Relaxed surfaces of HgMoO4 (C2/c)

Miller indices refer to the conventional cell with roughly a = 11.3 Å, b = 6.1 Å, c = 5.2 Å, beta = 112.3°. A slab's termination, or an adsorbate's site, needn't be the most stable one. Unless it was free, the lattice is the bulk crystal's, which may come from another functional.

A (111) slab (8 Hg, 8 Mo and 32 O atoms), relaxed in r2SCAN:
48
Lattice="6.4199 0 0 -1.2725 7.9018 0 0 0 27.2725" pbc="T T F"
O 5.38 3.212 7.217
O 2.646 6.626 7.927
O -0.976 6.323 8.07
O 0.098 1.023 8.631
Hg 1.51 5.15 8.725
Mo 4.181 7.263 8.74
Hg 2.129 1.041 8.798
Mo 5.235 2.832 8.849
O 4.165 1.156 8.876
O 3.93 3.832 9.401
O 0.437 3.64 9.547
O 4.08 6.82 10.402
O 0.766 6.907 10.575
O 5.563 2.286 11.114
O 2.017 1.96 11.225
Mo 0.778 3.019 11.792
O 1.824 4.644 11.813
Hg 4.48 0.824 12.037
Hg 3.857 4.7 11.962
O -0.53 4.824 12.143
Mo 0.499 6.458 12.222
O -0.743 7.515 12.759
O 2.13 7.242 12.932
O 0.596 2.594 13.449
O 3.66 2.575 13.824
O 0.853 5.828 14.34
O 3.727 5.556 14.514
O 4.787 0.345 15.129
Mo 2.485 6.613 15.05
Hg -0.223 4.345 15.236
Hg 0.399 0.468 15.31
O 2.432 0.524 15.459
Mo 3.478 2.15 15.481
O 2.239 3.208 16.048
O 5.113 2.883 16.158
O 2.218 6.164 16.697
O 5.324 6.25 16.87
O 3.819 1.529 17.726
O 0.326 1.336 17.872
Mo 5.441 2.336 18.423
O 0.091 4.013 18.397
Hg 2.746 0.018 18.548
Hg 2.127 4.128 18.474
Mo 5.223 5.807 18.532
O 4.158 4.145 18.642
O 3.96 6.747 19.202
O 0.337 6.444 19.345
O 5.296 1.957 20.055

A (010) slab (8 Hg, 8 Mo and 32 O atoms), relaxed in r2SCAN:
48
Lattice="5.1388 0 0 0.9915 10.4886 0 0 0 25.7495" pbc="T T F"
O 5.196 0.96 7.347
O 3.504 9.528 7.347
O 1.079 4.087 7.508
O 2.482 6.402 7.508
Mo 1.285 0 8.286
Hg 4.237 2.55 8.279
Hg 4.463 7.939 8.279
Mo 1.78 5.244 8.557
O 3.311 4.17 9.148
O 5.389 6.318 9.148
O 2.121 1.175 9.251
O 1.44 9.313 9.251
O 0.725 4.221 10.295
O 2.836 6.268 10.295
O 4.569 1.168 10.654
O 4.131 9.32 10.654
Mo 4.35 5.244 10.904
Hg 1.556 2.657 11.346
Hg 2.005 7.831 11.346
Mo 3.854 0 11.705
O 3.674 4.068 11.968
O 5.025 6.42 11.968
O 2.371 1.056 12.343
O 1.19 9.433 12.343
O 4.94 1.056 13.406
O 3.76 9.433 13.406
O 1.105 4.068 13.781
O 2.456 6.42 13.781
Mo 1.285 0 14.044
Hg 4.125 2.657 14.403
Hg 4.575 7.831 14.403
Mo 1.78 5.244 14.846
O 2 1.168 15.095
O 1.561 9.32 15.095
O 3.295 4.221 15.455
O 5.405 6.268 15.455
O 4.69 1.175 16.498
O 4.009 9.313 16.498
O 0.742 4.17 16.601
O 2.819 6.318 16.601
Mo 4.35 5.244 17.193
Mo 3.854 0 17.464
Hg 1.667 2.55 17.471
Hg 1.894 7.939 17.471
O 3.648 4.087 18.241
O 5.052 6.402 18.241
O 2.627 0.96 18.403
O 0.934 9.528 18.403

A (001) slab (12 Hg, 12 Mo and 48 O atoms), relaxed in r2SCAN:
72
Lattice="6.4199 0 0 -0.5554 10.7799 0 0 0 28.9163" pbc="T T F"
O 5.158 10.735 7.242
Hg 4.377 1.405 7.342
O 3.181 2.973 7.356
O 5.823 8.096 7.409
O 2.21 5.528 7.558
Mo 5.616 9.401 8.45
Mo 2.718 4.275 8.584
O 0.861 9.334 9.398
O 1.347 3.677 9.455
O 4.261 9.008 9.457
O 4.42 4.038 9.605
Hg 1.967 7.627 9.644
O 2.993 0.89 9.713
O 0.104 0.559 9.893
Hg 5.544 2.36 9.904
O 3.054 5.912 9.935
O 5.972 6.39 9.868
Mo 1.781 0.366 10.815
Mo 4.773 5.764 10.895
O 2.259 9.846 11.809
O 1.605 1.685 11.908
O 5.805 4.512 11.933
O 4.418 7.085 11.959
Hg 4.29 9.853 11.984
Hg 1.403 4.515 12.125
O 1.2 7.278 12.174
O -0.1 9.874 12.185
O 4.728 1.939 12.255
O 3.419 4.505 12.33
Mo 0.937 8.623 13.218
Mo 4.438 3.25 13.347
O 2.58 8.452 14.243
O -0.307 8.088 14.282
O 3.203 2.678 14.391
O 6.092 3.062 14.354
O 4.709 0.003 14.525
Hg 0.746 1.34 14.458
Hg 3.678 6.73 14.458
O 1.244 5.372 14.635
O 1.265 10.399 14.562
O 4.777 5.009 14.673
Mo 2.918 10.211 15.569
Mo -0.001 4.838 15.698
O 3.937 8.956 16.586
O 3.183 0.742 16.661
O 1.037 3.587 16.732
O -0.263 6.183 16.742
Hg 5.953 8.945 16.791
Hg 3.067 3.607 16.933
O 6.307 0.996 17.008
O 2.939 6.376 16.957
O 1.552 8.949 16.983
O 5.098 3.615 17.107
Mo 2.583 7.697 18.021
Mo 6.131 2.315 18.102
Hg 2.368 0.321 19.012
O 1.388 2.122 19.023
O 1.384 7.07 19.049
O 4.303 7.549 18.981
O 4.919 1.791 19.204
Hg 5.39 5.834 19.273
O 2.936 9.423 19.312
O 0.076 4.127 19.518
O 3.096 4.453 19.459
O -0.41 9.784 19.461
Mo 4.639 9.185 20.332
Mo 1.741 4.06 20.466
O 5.146 7.932 21.358
O 1.534 5.365 21.508
Hg 3.534 1.276 21.574
O 4.175 10.488 21.56
O 2.198 2.726 21.675
